Relaxed point defects in Ba3Sc2F2O5 (I4mm)

Each is one defect in a periodic cell, named by the atoms that it adds and removes. Nearby atoms may have rearranged, and its site needn't be the most stable one. Unless it was free, the lattice is the bulk crystal's, which may come from another functional.

One interstitial Cu atom (Ba27CuF18O45Sc18, charge +1), relaxed in r2SCAN:
109
Lattice="12.4933 0 0 0 12.4933 0 6.2466 6.2466 10.8819" pbc="T T T"
F 2.098 2.084 0.004
F 6.231 2.082 0.004
F 10.41 2.084 0.037
F 10.41 6.206 0.028
F 10.412 10.452 0.027
Ba 4.164 4.137 0.117
Ba 4.164 8.328 0.089
Ba 4.163 12.519 0.118
Ba 8.344 4.156 0.154
Ba 12.477 4.157 0.155
Ba 8.319 8.328 0.163
Ba 12.501 8.327 0.164
Ba 8.343 12.5 0.155
Ba 12.479 12.501 0.155
O 4.164 6.191 1.942
O 4.163 10.465 1.942
O 4.162 2.081 2.048
O 8.335 2.081 2.04
O 12.483 2.082 2.043
O 2.069 4.15 2.018
O 6.257 4.151 2.017
O 2.17 8.327 1.98
O 6.156 8.327 1.98
O 10.409 8.327 1.955
O 2.068 12.504 2.017
O 6.257 12.504 2.017
O 10.409 4.197 2.142
O 8.312 6.267 2.079
O 12.507 6.266 2.078
O 8.311 10.387 2.077
O 12.507 10.387 2.079
O 10.41 12.459 2.138
Sc 2.118 6.198 2.213
Sc 6.208 6.199 2.213
Sc 2.118 10.456 2.215
Sc 6.207 10.456 2.215
Sc 2.085 2.081 2.276
Sc 6.241 2.08 2.274
Sc 10.408 2.08 2.317
Sc 10.409 6.3 2.291
Sc 10.409 10.355 2.289
Ba 4.162 4.16 3.941
Ba 8.295 4.153 3.935
Ba 12.525 4.158 3.933
Ba 4.167 8.328 3.895
Ba 4.163 12.495 3.94
Ba 8.298 12.5 3.931
Ba 12.521 12.496 3.932
Ba 7.816 8.327 3.968
Ba 12.994 8.324 3.965
O 6.15 6.237 4.281
O 14.672 6.242 4.281
O 6.151 10.418 4.283
O 14.67 10.415 4.282
O 6.268 14.574 4.312
O 10.41 14.573 4.341
O 14.55 14.573 4.314
O 10.406 6.458 4.377
Cu 10.406 8.328 4.436
O 10.405 10.198 4.376
F 8.335 4.186 6.638
F 12.488 4.185 6.638
F 8.334 12.473 6.638
F 12.489 12.475 6.637
F 4.164 4.15 6.655
F 4.164 8.328 6.653
F 8.179 8.329 6.664
F 12.645 8.329 6.663
F 4.167 12.508 6.655
Ba 6.223 6.235 7.011
Ba 14.6 6.234 7.008
Ba 10.413 6.252 7.041
Ba 6.222 10.423 7.009
Ba 10.412 10.407 7.04
Ba 14.602 10.424 7.009
Ba 6.24 14.575 6.985
Ba 10.41 14.576 6.99
Ba 14.583 14.576 6.986
O 8.324 6.248 8.749
O 12.503 6.248 8.748
O 10.413 8.331 8.708
O 8.322 10.411 8.745
O 12.503 10.411 8.745
O 6.241 12.494 8.731
O 14.582 12.494 8.729
O 8.32 14.575 8.717
O 12.503 14.576 8.717
O 6.242 16.658 8.728
O 14.582 16.658 8.73
O 16.658 6.246 8.754
O 6.235 8.329 8.796
Sc 8.305 8.33 8.828
Sc 12.519 8.33 8.829
O 14.589 8.329 8.796
O 16.659 10.413 8.753
Sc 8.322 12.495 8.818
O 10.411 12.497 8.763
Sc 12.501 12.495 8.818
Sc 16.657 12.502 8.847
O 16.658 14.576 8.783
Sc 16.658 16.649 8.845
Sc 8.323 16.656 8.82
O 10.412 16.655 8.765
Sc 12.501 16.656 8.819
Sc 16.657 8.33 8.851
F 8.286 12.482 10.87
F 12.536 12.482 10.87
F 8.284 16.666 10.871
F 12.535 16.666 10.871

One interstitial Cu atom (Ba27CuF18O45Sc18, charge +3), loosely relaxed in r2SCAN:
109
Lattice="12.4933 0 0 0 12.4933 0 6.2466 6.2466 10.8819" pbc="T T T"
F 6.241 2.077 0.033
F 10.403 2.083 0.036
F 2.077 6.242 0.033
F 2.082 10.403 0.036
F 2.086 2.087 0.098
Ba 8.324 4.149 0.091
Ba 4.148 8.325 0.091
Ba 12.511 8.326 0.087
Ba 8.325 12.512 0.087
Ba 12.49 12.491 0.147
Ba 4.165 4.166 0.155
Ba 12.486 4.164 0.15
Ba 4.163 12.488 0.151
Cu 8.309 8.308 1.925
O 8.324 2.083 2.024
O 8.319 6.46 1.967
O 2.08 8.325 2.024
O 6.461 8.32 1.968
O 10.161 8.322 1.97
O 8.321 10.161 1.969
O 4.18 2.077 2.065
O 12.467 2.078 2.06
O 2.075 4.181 2.065
O 6.309 4.196 2.067
O 10.337 4.201 2.074
O 4.194 6.311 2.066
O 12.45 6.319 2.069
O 4.2 10.338 2.076
O 12.448 10.331 2.07
O 10.329 12.449 2.07
O 2.076 12.468 2.059
O 6.318 12.45 2.069
Sc 2.077 2.078 2.278
Sc 6.266 2.081 2.287
Sc 10.382 2.082 2.287
Sc 6.213 6.215 2.31
Sc 10.433 6.22 2.306
Sc 2.079 6.267 2.287
Sc 2.08 10.383 2.287
Sc 6.219 10.435 2.305
Sc 10.433 10.434 2.295
Ba 4.152 4.154 3.941
Ba 12.498 4.154 3.938
Ba 4.151 12.502 3.937
Ba 12.499 12.499 3.937
Ba 8.321 4.135 3.991
Ba 4.133 8.321 3.992
Ba 12.53 8.325 3.992
Ba 8.323 12.533 3.992
O 6.307 6.309 4.326
O 10.331 6.333 4.326
O 14.57 6.289 4.318
O 6.332 10.331 4.326
O 10.321 10.324 4.323
O 14.57 10.366 4.318
O 6.286 14.572 4.318
O 10.364 14.571 4.318
O 14.568 14.569 4.301
Ba 8.37 8.381 4.492
F 4.201 4.201 6.613
F 12.458 4.198 6.612
F 4.198 12.457 6.612
F 12.46 12.46 6.614
F 8.327 4.178 6.681
F 4.177 8.329 6.681
F 12.481 8.331 6.68
F 8.33 12.482 6.68
Ba 14.574 14.576 6.831
F 8.304 8.3 6.885
Ba 10.404 6.25 7.044
Ba 6.253 6.254 7.036
Ba 14.575 6.273 6.978
Ba 6.248 10.406 7.046
Ba 14.573 10.387 6.98
Ba 6.272 14.576 6.978
Ba 10.385 14.574 6.98
Ba 10.411 10.412 7.054
O 16.67 14.578 8.649
O 14.577 16.672 8.649
O 12.489 6.252 8.743
O 16.662 6.253 8.744
O 12.491 10.409 8.746
O 16.659 10.408 8.743
O 6.251 12.49 8.743
O 10.408 12.492 8.745
O 14.577 12.486 8.653
O 12.485 14.578 8.653
O 6.252 16.662 8.744
O 10.407 16.66 8.741
O 8.33 6.242 8.846
O 6.242 8.331 8.844
O 10.411 8.331 8.822
O 14.573 8.328 8.814
O 8.33 10.412 8.82
Sc 12.461 12.462 8.781
Sc 16.694 12.459 8.776
O 8.328 14.574 8.813
Sc 12.457 16.695 8.775
Sc 16.697 16.699 8.772
Sc 12.487 8.329 8.858
Sc 16.659 8.33 8.859
Sc 8.328 12.488 8.858
Sc 8.329 16.66 8.859
Sc 8.327 8.328 8.962
Ba 14.585 14.588 10.223
F 12.501 12.503 10.849
F 16.644 12.504 10.847
F 12.502 16.645 10.847
F 16.641 16.643 10.848

One interstitial Cu atom (Ba27CuF18O45Sc18, charge -1), loosely relaxed in r2SCAN:
109
Lattice="12.4933 0 0 0 12.4933 0 6.2466 6.2466 10.8819" pbc="T T T"
F 6.195 2.075 0.024
F 10.362 2.072 0.04
F 6.216 6.235 0.028
F 2.042 6.254 0.043
F 10.39 6.282 0.031
F 2.045 10.388 0.041
F 6.215 10.404 0.027
F 10.385 10.356 0.029
F 2.088 2.068 0.096
Ba 8.3 8.319 0.123
Ba 8.292 4.137 0.165
Ba 12.473 4.145 0.178
Ba 4.126 4.152 0.178
Ba 4.124 8.319 0.18
Ba 12.465 8.319 0.213
Ba 4.127 12.488 0.18
Ba 8.292 12.501 0.166
Ba 12.473 12.495 0.179
O 10.382 4.127 1.943
O 10.384 12.511 1.943
O 6.204 4.149 2.036
O 4.127 6.232 2.047
O 8.295 6.228 2.032
O 6.193 8.32 2.025
O 4.127 10.408 2.048
O 8.295 10.411 2.032
O 6.203 12.492 2.034
O 4.136 2.073 2.075
O 8.288 2.072 2.072
O 12.471 2.074 2.07
O 2.061 4.156 2.07
O 12.471 6.23 2.063
O 2.063 8.319 2.07
O 10.402 8.319 2.13
O 12.471 10.406 2.059
O 2.061 12.483 2.074
Sc 2.061 2.073 2.327
Sc 6.21 2.075 2.311
Sc 10.377 2.073 2.284
Sc 2.051 6.238 2.323
Sc 6.197 6.216 2.29
Sc 10.398 6.177 2.299
Sc 2.052 10.401 2.323
Sc 6.196 10.425 2.289
Sc 10.399 10.462 2.296
Ba 8.295 8.323 3.727
Ba 12.459 4.134 3.96
Ba 4.135 4.151 3.964
Ba 8.304 4.153 3.963
Ba 4.159 8.322 3.967
Ba 12.444 8.319 4.004
Ba 4.134 12.488 3.961
Ba 8.306 12.486 3.961
Ba 12.46 12.505 3.958
O 10.401 5.876 4.278
O 6.164 6.191 4.319
O 6.168 10.453 4.318
O 10.403 10.759 4.276
O 10.383 14.566 4.333
O 14.561 6.24 4.36
O 14.556 10.398 4.359
O 6.192 14.564 4.353
O 14.568 14.569 4.366
F 10.324 8.319 5.553
Cu 8.306 8.319 6.408
F 4.117 4.138 6.679
F 8.296 4.132 6.687
F 12.482 4.125 6.681
F 4.12 8.32 6.699
F 12.741 8.32 6.711
F 4.115 12.5 6.68
F 8.297 12.502 6.688
F 12.482 12.513 6.681
Ba 6.173 6.213 7.022
Ba 10.418 6.165 6.978
Ba 14.553 6.241 7.027
Ba 6.176 10.427 7.022
Ba 14.556 10.398 7.028
Ba 10.416 10.472 6.977
Ba 6.221 14.566 7.026
Ba 10.375 14.564 7.021
Ba 14.549 14.564 7.015
O 8.302 6.223 8.816
O 12.468 6.227 8.761
O 16.617 6.228 8.778
O 10.384 8.32 8.765
Sc 12.454 8.321 8.843
O 8.3 10.415 8.822
O 12.467 10.412 8.756
O 16.618 10.41 8.778
O 6.213 12.498 8.777
O 10.384 12.519 8.803
O 14.548 12.493 8.793
O 8.293 14.567 8.769
O 12.477 14.567 8.773
O 16.623 14.566 8.758
O 6.212 16.634 8.78
O 10.384 16.613 8.802
O 14.547 16.638 8.787
O 6.196 8.319 8.918
Sc 8.282 8.319 8.925
O 14.553 8.319 8.859
Sc 16.626 8.319 8.887
Sc 8.298 12.484 8.874
Sc 12.463 12.488 8.865
Sc 16.628 12.489 8.868
Sc 8.298 16.649 8.871
Sc 12.463 16.644 8.863
Sc 16.628 16.641 8.865

One interstitial Cu atom (Ba27CuF18O45Sc18, charge -3, atomic moments summing to 0.9 μB), relaxed in r2SCAN:
109
Lattice="12.4933 0 0 0 12.4933 0 6.2466 6.2466 10.8819" pbc="T T T"
F 10.426 2.101 0.047
F 6.281 6.306 0.04
F 10.45 6.289 0.027
F 6.282 10.388 0.041
F 10.448 10.403 0.028
F 2.092 2.101 0.122
F 6.303 2.102 0.056
Ba 4.166 4.158 0.144
Ba 12.554 4.154 0.138
F 2.125 6.363 0.075
F 2.124 10.331 0.075
Ba 4.165 12.538 0.144
Ba 12.553 12.541 0.137
Ba 8.366 4.159 0.161
Ba 4.194 8.349 0.208
Ba 8.369 8.347 0.167
Ba 12.538 8.347 0.194
Ba 8.366 12.535 0.162
O 6.276 4.152 1.946
O 6.276 12.542 1.946
O 10.446 4.162 1.997
O 8.362 6.244 2.041
O 12.53 6.26 2.029
O 12.529 10.435 2.03
O 8.361 10.451 2.042
O 10.445 12.532 1.996
O 4.192 2.101 2.086
O 8.365 2.1 2.092
O 12.524 2.1 2.085
O 2.105 4.186 2.078
O 4.176 6.256 2.072
O 2.085 8.348 2.107
O 6.223 8.347 2.112
O 10.46 8.347 2.09
O 4.176 10.438 2.071
O 2.105 12.508 2.076
Sc 2.112 2.099 2.322
Sc 6.285 2.1 2.293
Sc 10.444 2.099 2.304
Sc 6.253 6.203 2.295
Sc 10.463 6.223 2.284
Sc 2.098 6.269 2.33
Sc 2.096 10.427 2.329
Sc 6.253 10.491 2.297
Sc 10.462 10.47 2.287
Ba 8.297 8.347 3.813
Ba 4.204 4.161 3.963
Ba 8.366 4.195 3.973
Ba 12.525 4.17 3.956
Ba 4.157 8.347 3.994
Ba 12.447 8.347 4.004
Ba 4.203 12.534 3.963
Ba 8.366 12.501 3.973
Ba 12.525 12.524 3.956
O 6.249 5.882 4.263
O 10.578 6.047 4.28
O 10.579 10.647 4.281
O 6.247 10.814 4.264
O 6.279 14.592 4.345
O 14.582 6.255 4.372
O 14.582 10.441 4.371
O 10.467 14.595 4.357
O 14.605 14.595 4.368
F 6.182 8.347 5.489
Cu 8.656 8.347 6.447
F 4.148 4.121 6.679
F 12.596 4.114 6.683
F 8.401 4.167 6.711
F 3.872 8.348 6.734
F 12.646 8.347 6.72
F 8.403 12.528 6.709
F 4.147 12.578 6.678
F 12.597 12.584 6.681
Ba 10.525 6.202 6.956
Ba 6.34 6.271 6.952
Ba 14.614 6.269 7.044
Ba 6.34 10.423 6.951
Ba 14.614 10.427 7.044
Ba 10.525 10.493 6.957
Ba 6.301 14.596 7.04
Ba 10.448 14.596 7.049
Ba 14.626 14.597 7.029
O 12.56 6.253 8.802
O 16.689 6.255 8.782
O 12.56 10.444 8.798
O 16.689 10.441 8.779
O 6.288 12.548 8.798
O 14.621 12.523 8.811
O 10.466 12.556 8.821
O 8.371 14.595 8.771
O 12.554 14.596 8.787
O 16.696 14.595 8.781
O 6.287 16.642 8.8
O 10.466 16.634 8.82
O 14.621 16.667 8.811
O 6.245 8.347 8.908
Sc 8.376 8.347 8.879
O 10.487 8.347 8.947
Sc 12.523 8.348 8.89
O 14.603 8.348 8.911
Sc 16.701 8.348 8.863
Sc 8.377 12.501 8.898
Sc 12.537 12.516 8.873
Sc 16.716 12.506 8.855
Sc 8.376 16.687 8.899
Sc 12.536 16.674 8.875
Sc 16.715 16.684 8.856
O 8.373 6.215 9.02
O 8.374 10.48 9.021

One interstitial Cu atom (Ba27CuF18O45Sc18, charge -2, atomic moments summing to 0.4 μB), relaxed in r2SCAN:
109
Lattice="12.4933 0 0 0 12.4933 0 6.2466 6.2466 10.8819" pbc="T T T"
F 6.196 2.075 0.022
F 10.368 2.072 0.039
F 6.224 6.235 0.025
F 10.383 6.289 0.031
F 10.379 10.35 0.028
F 6.224 10.405 0.024
F 2.082 2.073 0.092
Ba 4.111 4.142 0.148
F 2.038 6.318 0.064
Ba 8.297 8.319 0.146
F 2.039 10.322 0.062
Ba 4.111 12.498 0.149
Ba 8.292 4.132 0.16
Ba 12.489 4.136 0.152
Ba 4.122 8.319 0.173
Ba 12.467 8.32 0.207
Ba 8.291 12.505 0.16
Ba 12.489 12.503 0.152
O 10.379 4.125 1.94
O 10.38 12.513 1.939
O 6.21 4.146 2.037
O 4.124 6.23 2.023
O 8.295 6.216 2.044
O 6.195 8.32 2.027
O 4.124 10.409 2.023
O 8.294 10.422 2.043
O 12.474 10.405 2.048
O 6.208 12.494 2.035
O 4.138 2.074 2.072
O 8.289 2.072 2.067
O 12.471 2.073 2.072
O 2.061 4.157 2.065
O 12.474 6.232 2.051
O 2.068 8.319 2.103
O 10.4 8.318 2.134
O 2.061 12.482 2.064
Sc 2.064 2.073 2.315
Sc 6.214 2.074 2.311
Sc 10.375 2.072 2.282
Sc 2.053 6.238 2.32
Sc 6.192 6.215 2.282
Sc 10.402 6.175 2.293
Sc 2.053 10.4 2.319
Sc 6.191 10.426 2.281
Sc 10.402 10.462 2.29
Ba 8.299 8.321 3.779
Ba 12.464 4.133 3.952
Ba 4.134 4.152 3.955
Ba 8.309 4.167 3.968
Ba 4.159 8.319 3.961
Ba 12.451 8.32 3.998
Ba 4.133 12.489 3.954
Ba 8.309 12.471 3.966
Ba 12.465 12.506 3.95
O 10.44 5.861 4.262
O 6.095 6.172 4.299
O 6.095 10.468 4.299
O 10.441 10.776 4.261
O 10.377 14.566 4.334
O 14.564 6.226 4.359
O 14.563 10.414 4.359
O 6.201 14.565 4.356
O 14.567 14.567 4.357
F 10.38 8.319 5.546
Cu 8.293 8.319 6.412
F 4.101 4.117 6.673
F 8.291 4.126 6.703
F 12.497 4.098 6.673
F 4.109 8.322 6.692
F 12.777 8.32 6.707
F 4.1 12.521 6.674
F 8.292 12.51 6.703
F 12.496 12.539 6.674
Ba 10.385 6.164 6.944
Ba 10.386 10.473 6.944
Ba 6.192 6.2 6.992
Ba 14.556 6.241 7.029
Ba 6.193 10.438 6.993
Ba 14.557 10.398 7.03
Ba 6.225 14.565 7.036
Ba 10.369 14.565 7.032
Ba 14.549 14.565 7.014
O 12.474 6.229 8.769
O 16.611 6.228 8.792
O 10.39 8.32 8.757
Sc 12.45 8.32 8.835
O 12.474 10.411 8.767
O 16.612 10.411 8.794
O 6.208 12.506 8.779
O 10.387 12.526 8.804
O 14.547 12.494 8.79
O 8.292 14.566 8.784
O 12.479 14.566 8.783
O 16.62 14.566 8.766
O 6.207 16.627 8.779
O 10.387 16.606 8.803
O 14.547 16.639 8.785
O 6.191 8.318 8.896
Sc 8.283 8.319 8.88
O 14.556 8.319 8.861
Sc 16.633 8.319 8.879
Sc 8.297 12.477 8.892
Sc 12.459 12.482 8.858
Sc 16.63 12.486 8.864
Sc 12.459 16.649 8.856
Sc 16.629 16.645 8.861
Sc 8.297 16.655 8.89
O 8.298 6.195 8.981
O 8.298 10.443 8.983

One interstitial Cu atom (Ba27CuF18O45Sc18, atomic moments summing to 0.6 μB), relaxed in r2SCAN:
109
Lattice="12.4933 0 0 0 12.4933 0 6.2466 6.2466 10.8819" pbc="T T T"
F 2.103 2.082 0.014
F 6.228 2.08 0.014
F 2.04 6.233 0.006
F 6.289 6.233 0.006
F 10.411 6.214 0.022
F 2.041 10.423 0.004
F 6.287 10.422 0.005
F 10.412 10.44 0.021
F 10.409 2.084 0.056
Ba 4.165 4.136 0.128
Ba 4.166 8.33 0.108
Ba 4.164 12.518 0.126
Ba 8.344 4.153 0.165
Ba 12.479 4.152 0.164
Ba 8.328 8.328 0.164
Ba 12.494 8.328 0.164
Ba 8.342 12.501 0.165
Ba 12.48 12.501 0.165
O 2.074 4.152 2.033
O 6.254 4.152 2.032
O 4.165 6.198 1.97
O 2.158 8.326 1.986
O 6.168 8.327 1.99
O 10.41 8.328 1.951
O 4.164 10.456 1.971
O 2.073 12.5 2.033
O 6.254 12.5 2.034
O 4.163 2.079 2.056
O 8.331 2.08 2.058
O 12.488 2.081 2.058
O 10.41 4.181 2.094
O 8.31 6.262 2.066
O 12.51 6.261 2.068
O 8.31 10.389 2.068
O 12.51 10.39 2.068
O 10.409 12.474 2.086
Sc 2.115 6.208 2.232
Sc 6.215 6.208 2.233
Sc 2.113 10.444 2.235
Sc 6.216 10.444 2.236
Sc 2.081 2.079 2.292
Sc 6.246 2.079 2.29
Sc 10.409 2.08 2.314
Sc 10.409 6.301 2.303
Sc 10.41 10.356 2.3
Ba 4.163 4.161 3.941
Ba 8.325 4.168 3.934
Ba 12.496 4.168 3.933
Ba 4.163 8.327 3.914
Ba 7.95 8.317 3.932
Ba 12.869 8.317 3.931
Ba 4.165 12.493 3.939
Ba 8.325 12.483 3.935
Ba 12.493 12.482 3.933
O 6.177 6.245 4.294
O 14.647 6.245 4.293
O 10.408 6.323 4.331
O 6.175 10.405 4.294
O 10.409 10.369 4.333
O 14.646 10.406 4.294
O 6.246 14.575 4.327
O 10.409 14.572 4.347
O 14.574 14.574 4.328
Cu 10.407 8.375 4.906
F 8.333 4.166 6.649
F 12.49 4.167 6.649
F 4.165 4.151 6.656
F 4.165 8.327 6.675
F 7.968 8.327 6.697
F 12.855 8.328 6.697
F 4.167 12.504 6.656
F 8.334 12.495 6.652
F 12.49 12.495 6.651
Ba 6.22 6.24 7.011
Ba 10.412 6.224 7.022
Ba 14.604 6.24 7.01
Ba 6.22 10.416 7.011
Ba 14.604 10.416 7.01
Ba 10.413 10.453 7.038
Ba 6.244 14.575 6.993
Ba 10.412 14.576 7.004
Ba 14.579 14.575 6.993
O 10.413 8.333 8.746
O 8.321 10.416 8.75
O 6.242 12.497 8.743
O 14.582 12.496 8.741
O 8.316 14.576 8.729
O 12.51 14.576 8.73
O 6.243 16.655 8.741
O 14.582 16.655 8.741
O 8.324 6.244 8.751
O 12.503 6.244 8.75
O 16.659 6.242 8.756
Sc 8.306 8.33 8.829
Sc 12.519 8.33 8.83
O 12.505 10.416 8.751
O 16.659 10.414 8.754
Sc 8.323 12.497 8.838
O 10.412 12.529 8.826
Sc 12.502 12.497 8.839
O 16.658 14.575 8.771
O 10.412 16.624 8.82
Sc 8.325 16.656 8.835
Sc 12.5 16.656 8.835
O 6.227 8.328 8.876
O 14.597 8.328 8.875
Sc 16.659 8.328 8.876
Sc 16.658 12.499 8.851
Sc 16.658 16.649 8.85

One interstitial Cu atom (Ba27CuF18O45Sc18, charge +2, atomic moments summing to 0.9 μB), relaxed in r2SCAN:
109
Lattice="12.4933 0 0 0 12.4933 0 6.2466 6.2466 10.8819" pbc="T T T"
F 6.247 2.079 0.029
F 10.398 2.081 0.031
F 2.078 6.248 0.03
F 2.08 10.398 0.031
F 2.085 2.087 0.094
Ba 8.325 4.164 0.131
Ba 4.163 8.326 0.131
Ba 12.492 8.326 0.13
Ba 8.325 12.493 0.13
Ba 4.168 4.169 0.167
Ba 12.484 4.167 0.164
Ba 4.166 12.485 0.164
Ba 12.486 12.487 0.162
Cu 8.308 8.31 1.916
O 8.324 2.081 2.028
O 8.322 6.363 1.993
O 2.079 8.326 2.028
O 6.361 8.323 1.993
O 10.264 8.324 1.992
O 8.322 10.266 1.992
O 4.174 2.078 2.059
O 12.474 2.079 2.055
O 2.076 4.176 2.06
O 6.281 4.186 2.064
O 10.366 4.189 2.068
O 4.184 6.283 2.064
O 12.461 6.289 2.064
O 4.187 10.368 2.068
O 12.46 10.362 2.066
O 2.077 12.475 2.055
O 6.287 12.463 2.064
O 10.36 12.461 2.066
Sc 2.078 2.079 2.283
Sc 6.261 2.08 2.29
Sc 10.388 2.081 2.291
Sc 6.234 6.236 2.308
Sc 10.414 6.239 2.304
Sc 2.079 6.262 2.291
Sc 2.079 10.39 2.291
Sc 6.238 10.415 2.303
Sc 10.412 10.414 2.298
Ba 4.162 4.163 3.934
Ba 12.489 4.164 3.933
Ba 4.161 12.492 3.932
Ba 12.489 12.49 3.931
Ba 8.323 4.151 3.97
Ba 4.149 8.325 3.97
Ba 12.51 8.325 3.969
Ba 8.325 12.511 3.97
O 6.302 6.305 4.338
O 10.343 6.32 4.339
O 14.571 6.277 4.322
O 6.32 10.344 4.339
O 10.333 10.335 4.339
O 14.57 10.38 4.322
O 6.275 14.572 4.321
O 10.378 14.571 4.322
O 14.569 14.57 4.305
Ba 8.359 8.364 4.458
F 4.195 4.196 6.612
F 12.462 4.194 6.612
F 4.194 12.462 6.612
F 12.463 12.463 6.615
F 8.327 4.184 6.672
F 4.183 8.328 6.672
F 12.475 8.331 6.672
F 8.329 12.476 6.672
Ba 14.575 14.576 6.835
F 8.312 8.311 6.872
Ba 6.254 6.254 7.037
Ba 10.403 6.251 7.044
Ba 14.574 6.272 6.975
Ba 6.25 10.404 7.044
Ba 14.573 10.387 6.976
Ba 6.271 14.576 6.975
Ba 10.386 14.574 6.977
Ba 10.408 10.409 7.051
O 12.49 6.251 8.736
O 16.66 6.252 8.736
O 12.492 10.409 8.739
O 16.658 10.408 8.735
O 6.25 12.491 8.737
O 10.408 12.493 8.739
O 14.576 12.49 8.656
O 12.489 14.577 8.657
O 16.665 14.577 8.654
O 6.251 16.661 8.736
O 10.407 16.659 8.734
O 14.576 16.666 8.655
O 8.329 6.243 8.834
O 6.242 8.33 8.832
O 10.412 8.33 8.816
O 14.573 8.328 8.786
O 8.329 10.413 8.815
Sc 12.46 12.461 8.782
Sc 16.693 12.458 8.776
O 8.328 14.574 8.786
Sc 12.457 16.694 8.776
Sc 16.696 16.697 8.773
Sc 12.492 8.329 8.858
Sc 16.655 8.329 8.858
Sc 8.328 12.492 8.858
Sc 8.328 16.656 8.858
Sc 8.327 8.328 8.958
Ba 14.583 14.584 10.249
F 12.501 12.502 10.846
F 16.644 12.502 10.843
F 12.5 16.646 10.843
F 16.644 16.645 10.843
